Relaxed crystal structures

LiBaLaMoO6 (R3), relaxed in r2SCAN:
{"group": "R3", "cell": {"a": 5.679, "c": 13.858}, "sites": [["Ba", "3a", 0, 0, 0.25], ["La", "3a", 0, 0, 0.7429], ["Li", "3a", 0, 0, 0.5], ["Mo", "3a", 0, 0, 0], ["O", "9b", 0.0784, 0.3086, 0.0834], ["O", "9b", 0.8738, 0.6814, 0.9252]]}

BaCaMgMoO6 (R3), relaxed in r2SCAN:
{"group": "R3", "cell": {"a": 5.593, "c": 13.904}, "sites": [["Ba", "3a", 0, 0, 0.25], ["Ca", "3a", 0, 0, 0.7344], ["Mg", "3a", 0, 0, 0.4998], ["Mo", "3a", 0, 0, 0.0028], ["O", "9b", 0.0918, 0.3172, 0.084], ["O", "9b", 0.8641, 0.6751, 0.9265]]}

KBaScMoO6 (F-43m), relaxed in r2SCAN:
{"group": "F-43m", "cell": {"a": 8.091}, "sites": [["Ba", "4c", 0.25, 0.25, 0.25], ["K", "4d", 0.75, 0.75, 0.75], ["Sc", "4b", 0.5, 0.5, 0.5], ["Mo", "4a", 0, 0, 0], ["O", "24f", 0.2381, 0, 0]]}

NaBaScMoO6 (F-43m), relaxed in r2SCAN:
{"group": "F-43m", "cell": {"a": 8.042}, "sites": [["Ba", "4c", 0.25, 0.25, 0.25], ["Na", "4d", 0.75, 0.75, 0.75], ["Sc", "4b", 0.5, 0.5, 0.5], ["Mo", "4a", 0, 0, 0], ["O", "24f", 0.2387, 0, 0]]}

KBaAlMoO6 (F-43m), relaxed in r2SCAN:
{"group": "F-43m", "cell": {"a": 7.803}, "sites": [["Ba", "4c", 0.25, 0.25, 0.25], ["K", "4d", 0.75, 0.75, 0.75], ["Al", "4b", 0.5, 0.5, 0.5], ["Mo", "4a", 0, 0, 0], ["O", "24f", 0.2482, 0, 0]]}

KBaRhMoO6 (F-43m), relaxed in r2SCAN:
{"group": "F-43m", "cell": {"a": 7.931}, "sites": [["Ba", "4c", 0.25, 0.25, 0.25], ["K", "4d", 0.75, 0.75, 0.75], ["Rh", "4b", 0.5, 0.5, 0.5], ["Mo", "4a", 0, 0, 0], ["O", "24f", 0.2426, 0, 0]]}

KBaScMoO6 (F-43m), relaxed in HSEsol:
{"group": "F-43m", "cell": {"a": 8.003}, "sites": [["Ba", "4c", 0.25, 0.25, 0.25], ["K", "4d", 0.75, 0.75, 0.75], ["Sc", "4b", 0.5, 0.5, 0.5], ["Mo", "4a", 0, 0, 0], ["O", "24f", 0.2376, 0, 0]]}

KBaScMoO6 (P42/mmc), relaxed in r2SCAN:
{"group": "P4_2/mmc", "cell": {"a": 5.72, "c": 8.106}, "sites": [["Ba", "2e", 0, 0, 0.25], ["K", "2f", 0.5, 0.5, 0.25], ["Mo", "2c", 0, 0.5, 0], ["Sc", "2d", 0, 0.5, 0.5], ["O", "4i", 0, 0.5, 0.2377], ["O", "8q", 0.2341, 0.2577, 0]]}

RbBaScMoO6 (F-43m), relaxed in r2SCAN:
{"group": "F-43m", "cell": {"a": 8.139}, "sites": [["Ba", "4c", 0.25, 0.25, 0.25], ["Rb", "4d", 0.75, 0.75, 0.75], ["Sc", "4b", 0.5, 0.5, 0.5], ["Mo", "4a", 0, 0, 0], ["O", "24f", 0.2374, 0, 0]]}

K2BaMo2O8 (R-3m), relaxed in r2SCAN:
{"group": "R-3m", "cell": {"a": 6, "c": 21.413}, "sites": [["Ba", "3a", 0, 0, 0], ["K", "6c", 0, 0, 0.1963], ["Mo", "6c", 0, 0, 0.4041], ["O", "6c", 0, 0, 0.3217], ["O", "18h", 0.8387, 0.1613, 0.4306]]}

KBaScMoO6 (P4/nmm), relaxed in r2SCAN:
{"group": "P4/nmm", "origin": 2, "cell": {"a": 5.714, "c": 8.143}, "sites": [["Ba", "2a", 0.75, 0.25, 0], ["K", "2b", 0.75, 0.25, 0.5], ["Mo", "2c", 0.25, 0.25, 0.2618], ["Sc", "2c", 0.25, 0.25, 0.7526], ["O", "2c", 0.25, 0.25, 0.006], ["O", "2c", 0.25, 0.25, 0.487], ["O", "8j", 0.4871, 0.4871, 0.2456]]}

KBaScMoO6 (P63mc), relaxed in r2SCAN:
{"group": "P6_3mc", "cell": {"a": 5.828, "c": 9.815}, "sites": [["K", "2a", 0, 0, 0.01], ["Ba", "2b", "1/3", "2/3", 0.2445], ["Mo", "2b", "1/3", "2/3", 0.6055], ["Sc", "2b", "1/3", "2/3", 0.8882], ["O", "6c", 0.1867, 0.8133, 0.729], ["O", "6c", 0.4917, 0.5083, 0.4953]]}
